Relaxed crystal structures

Ta3Ru (Fm-3m), relaxed in r2SCAN:
{"group": "Fm-3m", "cell": {"a": 6.43}, "sites": [["Ta", "4a", 0, 0, 0], ["Ta", "8c", 0.25, 0.25, 0.25], ["Ru", "4b", 0.5, 0.5, 0.5]]}

Ta3Ru (P4/mmm), relaxed in r2SCAN:
{"group": "P4/mmm", "cell": {"a": 3.201, "c": 6.559}, "sites": [["Ta", "1a", 0, 0, 0], ["Ta", "2h", 0.5, 0.5, 0.2575], ["Ru", "1b", 0, 0, 0.5]]}

Ta3Os (P4/mmm), relaxed in r2SCAN:
{"group": "P4/mmm", "cell": {"a": 3.206, "c": 6.574}, "sites": [["Ta", "1a", 0, 0, 0], ["Ta", "2h", 0.5, 0.5, 0.2568], ["Os", "1b", 0, 0, 0.5]]}

Ta3Os (P4/mmm), relaxed in PBEsol:
{"group": "P4/mmm", "cell": {"a": 3.194, "c": 6.514}, "sites": [["Ta", "1a", 0, 0, 0], ["Ta", "2h", 0.5, 0.5, 0.2561], ["Os", "1b", 0, 0, 0.5]]}

Ta3Os (Pm-3n), relaxed in r2SCAN:
{"group": "Pm-3n", "cell": {"a": 5.139}, "sites": [["Ta", "6c", 0.25, 0, 0.5], ["Os", "2a", 0, 0, 0]]}

Ta3Re (P4/mmm), relaxed in r2SCAN:
{"group": "P4/mmm", "cell": {"a": 3.208, "c": 6.627}, "sites": [["Ta", "1a", 0, 0, 0], ["Ta", "2h", 0.5, 0.5, 0.2619], ["Re", "1b", 0, 0, 0.5]]}

Ta3Re (Immm), relaxed in r2SCAN:
{"group": "Immm", "cell": {"a": 3.218, "b": 4.545, "c": 9.308}, "sites": [["Re", "2a", 0, 0, 0], ["Ta", "2c", 0.5, 0.5, 0], ["Ta", "4j", 0.5, 0, 0.2411]]}

Ta3Sb (Pm-3n), relaxed in PBEsol:
{"group": "Pm-3n", "cell": {"a": 5.239}, "sites": [["Ta", "6c", 0.25, 0, 0.5], ["Sb", "2a", 0, 0, 0]]}

Ta3Tc (P4/mmm), relaxed in r2SCAN:
{"group": "P4/mmm", "cell": {"a": 3.198, "c": 6.626}, "sites": [["Ta", "1a", 0, 0, 0], ["Ta", "2h", 0.5, 0.5, 0.263], ["Tc", "1b", 0, 0, 0.5]]}

Ta3Mn (P4/mmm), relaxed in r2SCAN:
{"group": "P4/mmm", "cell": {"a": 3.125, "c": 6.616}, "sites": [["Ta", "1a", 0, 0, 0], ["Ta", "2h", 0.5, 0.5, 0.273], ["Mn", "1b", 0, 0, 0.5]]}

Ta3Tc (P4/nmm), relaxed in r2SCAN:
{"group": "P4/nmm", "origin": 2, "cell": {"a": 3.201, "c": 13.228}, "sites": [["Ta", "2c", 0.25, 0.25, 0.0673], ["Ta", "2c", 0.25, 0.25, 0.3038], ["Ta", "2c", 0.25, 0.25, 0.5639], ["Tc", "2c", 0.25, 0.25, 0.8161]]}
